Relaxed structures: amorphous SiO2/HfO2 with an oxide layer of 75% Ca and 25% Ta

Each slab has the added oxide between SiO2 below and HfO2 above. Learned potentials melted, quenched and relaxed it. DFT then relaxed only its middle, for up to 12 steps.

A slab (Ca6Hf24O107Si24Ta2), relaxed in r2SCAN:
163
Lattice="10.5 0 0 0 10.5 0 0 0 29" pbc="T T F"
O 7.371 4.934 5.325
O 4.651 5.591 5.297
O 2.756 3.813 5.533
O 6.246 7.569 5.512
O 1.428 1.684 5.572
O 9.384 2.866 5.567
O 9.777 0.232 5.837
Si 6.162 5.963 5.814
O 4.251 1.66 5.999
Si 10.389 1.69 6.141
Si 3.29 5.213 6.116
O 2.093 6.323 6.128
O 6.211 10.37 6.138
Si 2.782 2.344 6.221
O 6.855 2.518 6.177
Si 8.045 3.649 6.153
O 8.3 8.687 6.285
O 0.492 8.458 6.475
Si 6.706 8.83 6.458
Si 5.757 1.38 6.612
Si 9.676 9.382 6.72
Si 1.117 7.121 7.167
O 6.214 5.723 7.42
O 8.59 4.231 7.593
O 3.717 4.89 7.646
O 10.267 6.33 7.652
O 10.495 1.789 7.772
O 2.528 2.356 7.84
O 6.161 8.542 7.955
O 5.701 1.542 8.225
O 9.468 9.701 8.291
Si 9.78 4.975 8.419
O 2.06 7.514 8.438
O 0.676 4.146 8.457
Si 5.046 5.304 8.451
Si 1.121 2.605 8.614
O 5.654 4.057 9.258
O 4.894 6.63 9.379
Si 6.009 7.83 9.435
Si 5.704 2.474 9.512
O 9.349 5.242 9.897
Si 1.865 8.212 9.92
O 0.892 9.558 9.899
Si 9.814 9.748 9.862
O 7.405 7.109 9.953
O 7.059 2.021 10.227
O 1.207 2.266 10.203
O 3.243 8.985 10.226
O 4.44 2.172 10.426
O 9.286 0.636 10.559
O 5.654 8.879 10.63
O 9.24 8.615 10.931
O 1.363 7.181 10.994
Si 8.316 1.789 11.155
Si 8.265 7.351 11.306
O 8.918 3.258 11.395
Si 9.675 4.663 11.351
Si 4.256 9.183 11.448
Si 1.261 2.619 11.82
O 0.672 4.248 11.882
O 4.264 0.207 12.032
Si 4.203 1.814 11.968
O 9.158 6.079 12.07
O 2.824 2.59 12.34
O 7.301 7.786 12.496
O 7.825 1.305 12.629
O 3.814 8.289 12.729
O 0.493 1.637 12.798
O 5.384 2.406 12.925
Ca 0.834 6.693 12.964
Ca 9.888 10.216 13.297
Si 6.852 2.256 13.596
O 7.527 3.642 13.998
Si 7.427 7.848 14.128
O 0.996 8.76 14.144
O 8.8 8.597 14.487
Hf 2.899 8.748 14.462
O 3.183 0.114 14.734
O 7.523 6.31 14.697
O 6.035 8.397 14.72
O 6.754 1.299 14.902
O 10.297 4.174 15.038
O 1.899 6.241 14.966
Ca 1.58 1.508 15.416
O 9.825 0.789 15.47
Hf 8.395 4.726 15.514
Ca 5.259 10.299 15.637
Ta 1.084 5.092 16.125
Ta 8.214 1.129 16.265
Ca 5.608 6.81 16.251
O 3.678 8.393 16.326
O 2.226 3.511 16.423
Ca 10.037 8.406 16.527
O 7.409 9.915 16.5
O 7.782 3.008 16.602
O 9.946 5.975 16.854
O 7.412 5.522 17.159
O 1.935 0.419 17.598
O 4.979 2.709 17.772
O 1.937 5.532 17.841
O 4.874 5.246 17.886
O 5.035 10.391 17.913
O 8.483 0.879 18.136
Hf 3.11 9.316 18.082
Hf 3.303 3.935 18.178
Hf 6.624 3.898 18.212
O 1.284 8.25 18.177
O 5.907 7.819 18.301
O 8.639 8.041 18.409
Hf 7.139 9.373 18.417
O 8.625 3.979 18.855
Hf 8.707 6.028 18.863
O 0.314 2.725 19.101
Hf 1.496 1.219 19.445
Hf 5.012 1.311 19.396
Hf 1.661 6.74 19.431
O 3.192 2.516 19.526
Hf 4.984 6.541 19.513
O 3.445 7.845 19.479
Hf 8.962 2.101 19.649
O 6.755 2.475 19.635
O 6.784 5.49 19.818
O 3.299 0.004 19.911
O 3.301 5.295 19.927
O 10.407 5.814 19.858
O 10.285 0.332 20.013
O 6.631 10.408 19.998
O 1.571 1.333 21.595
O 5.066 1.331 21.588
O 8.575 1.334 21.587
O 1.572 6.581 21.591
O 5.069 6.582 21.591
O 8.572 6.585 21.588
O 1.57 4.059 21.785
O 5.067 4.061 21.78
O 8.569 4.062 21.781
O 1.572 9.308 21.782
O 5.068 9.31 21.787
O 8.571 9.314 21.783
Hf 3.318 5.18 22.076
Hf 6.818 5.179 22.074
Hf 10.319 5.179 22.074
Hf 3.319 10.429 22.08
Hf 6.819 10.428 22.074
Hf 10.323 10.43 22.075
Hf 1.569 2.595 23.176
Hf 5.067 2.594 23.17
Hf 8.569 2.593 23.169
Hf 1.57 7.844 23.174
Hf 5.069 7.843 23.175
Hf 8.57 7.846 23.171
O 3.32 1.306 23.549
O 6.82 1.304 23.54
O 10.319 1.305 23.546
O 3.319 6.554 23.546
O 6.821 6.555 23.543
O 10.32 6.556 23.543
O 3.319 3.747 23.602
O 6.816 3.744 23.596
O 10.317 3.746 23.6
O 3.318 8.996 23.607
O 6.82 8.995 23.599
O 10.32 8.997 23.6

A slab (Ca6Hf24O107Si24Ta2), relaxed in r2SCAN:
163
Lattice="10.5 0 0 0 10.5 0 0 0 29" pbc="T T F"
O 0.847 8.879 5.208
O 0.932 1.259 5.424
O 0.265 6.257 5.535
O 2.784 7.264 5.55
Si 1.23 7.497 5.978
O 1.045 3.868 6.129
Si 0.783 10.255 6.059
O 8.918 4.305 6.197
O 5.348 8.243 6.16
O 4.71 5.647 6.288
Si 10.377 4.962 6.442
Si 4.135 7.156 6.407
Si 1.398 2.364 6.553
O 9.794 10.191 6.655
O 8.168 1.87 6.779
O 4.761 0.127 6.944
O 2.973 2.084 6.854
O 6.418 3.913 6.975
O 2.071 10.156 7.077
Si 7.937 3.423 7.152
Si 5.804 9.42 7.228
O 7.31 9.97 7.16
Si 8.584 0.428 7.402
Si 3.33 0.616 7.484
Si 5.347 4.935 7.604
O 1.03 7.616 7.608
O 0.608 2.029 7.934
O 10.328 5.417 8.004
O 3.703 7.353 7.966
O 4.253 4.157 8.513
O 5.888 6.121 8.626
O 8.192 3.64 8.725
O 5.713 8.797 8.732
Si 0.256 6.779 8.773
O 9.165 0.664 8.924
Si 4.938 7.411 9.023
O 3.46 0.611 9.091
Si 10.414 1.605 9.331
O 9.421 7.474 9.351
O 1.31 6.651 10.009
Si 4.174 3.597 10.055
O 1.011 0.773 10.178
O 10.074 2.892 10.248
Si 8.798 3.908 10.197
Si 2.576 1.135 10.318
O 2.793 2.763 10.294
O 5.416 2.584 10.402
O 9.074 5.398 10.623
O 4.622 7.318 10.578
Si 8.81 7.147 10.881
O 8.352 8.807 11.038
O 7.749 3.341 11.333
O 4.049 4.622 11.355
O 7.192 6.668 11.441
O 7.141 0.72 11.495
Si 1.171 7.239 11.528
Si 6.562 2.24 11.57
Si 5.763 7.399 11.747
O 1.641 8.773 11.715
O 3.047 0.64 11.765
O 10.107 7.136 11.993
Si 7.411 9.682 11.979
O 5.938 8.951 12.103
O 2.234 6.333 12.411
Si 3.656 5.615 12.635
O 5.025 6.487 12.885
Ca 3.763 2.561 12.973
O 5.949 2.659 12.98
Ta 1.943 10.067 13.13
Ca 7.132 4.825 13.366
O 7.981 9.553 13.501
O 0.289 10.094 13.917
O 3.57 4.704 13.984
O 3.003 8.994 14.145
O 2.469 1.263 14.151
O 7.714 6.869 14.374
Si 7.705 8.45 14.669
O 8.645 3.942 15.043
O 5.93 4.367 15.348
O 0.192 1.939 15.367
O 6.353 8.889 15.486
Ca 9.745 6.401 15.573
Hf 9.761 0.021 15.742
O 7.892 0.748 15.714
Si 9.916 3.264 15.822
O 4.174 6.821 15.78
O 8.948 8.624 15.752
Ta 4.211 4.965 15.978
Hf 2.719 8.293 16.029
Hf 2.416 1.459 16.102
O 1.155 7.334 16.06
O 4.219 0.59 16.227
O 3.146 3.414 16.326
O 0.442 4.447 16.252
O 1.508 10.166 16.417
Hf 6.137 0.176 16.456
Hf 7.264 3.879 16.816
O 9.113 2.848 17.193
Ca 6.509 7.242 17.218
O 8.208 5.588 17.266
O 6.235 2.14 17.495
O 5.493 5.099 17.656
O 3.012 5.623 17.732
O 9.722 0.131 17.783
O 1.36 2.28 17.977
O 3.135 8.538 18.023
Hf 1.367 4.511 18.091
O 6.034 9.417 18.071
Ca 1.094 9.577 18.527
O 0.186 6.002 18.773
Hf 9.6 1.911 18.961
O 7.879 3.669 19.16
Hf 8.824 5.541 19.248
Hf 4.259 5.396 19.32
O 7.893 7.203 19.333
Hf 4.376 9.3 19.317
O 2.958 0.31 19.357
Hf 6.415 2.202 19.463
O 7.985 1.025 19.6
O 2.77 3.948 19.593
Ca 7.87 9.357 19.601
Hf 2.145 2.008 19.836
O 0.15 3.574 19.833
O 4.937 7.326 19.861
O 5.452 0.469 20.033
O 0.422 0.699 20.024
O 5.365 3.869 20.023
O 9.214 2.15 21.578
O 3.967 2.151 21.581
O 3.962 5.643 21.583
O 9.212 5.643 21.585
O 3.966 9.142 21.584
O 9.214 9.14 21.583
O 1.24 2.146 21.778
O 6.491 2.145 21.773
O 1.238 5.645 21.787
O 6.489 5.644 21.78
O 1.24 9.143 21.781
O 6.49 9.143 21.778
Hf 0.128 0.395 22.065
Hf 5.378 0.395 22.067
Hf 0.125 3.894 22.07
Hf 5.374 3.894 22.066
Hf 0.125 7.394 22.073
Hf 5.375 7.392 22.067
Hf 2.712 2.145 23.165
Hf 7.962 2.145 23.162
Hf 2.711 5.643 23.17
Hf 7.96 5.643 23.168
Hf 2.711 9.143 23.168
Hf 7.96 9.143 23.166
O 4.005 0.396 23.537
O 9.254 0.397 23.532
O 4.003 3.894 23.54
O 9.254 3.893 23.542
O 4.002 7.393 23.538
O 9.252 7.394 23.543
O 1.565 0.395 23.591
O 6.815 0.396 23.591
O 1.562 3.893 23.597
O 6.812 3.893 23.591
O 1.562 7.396 23.601
O 6.812 7.395 23.594
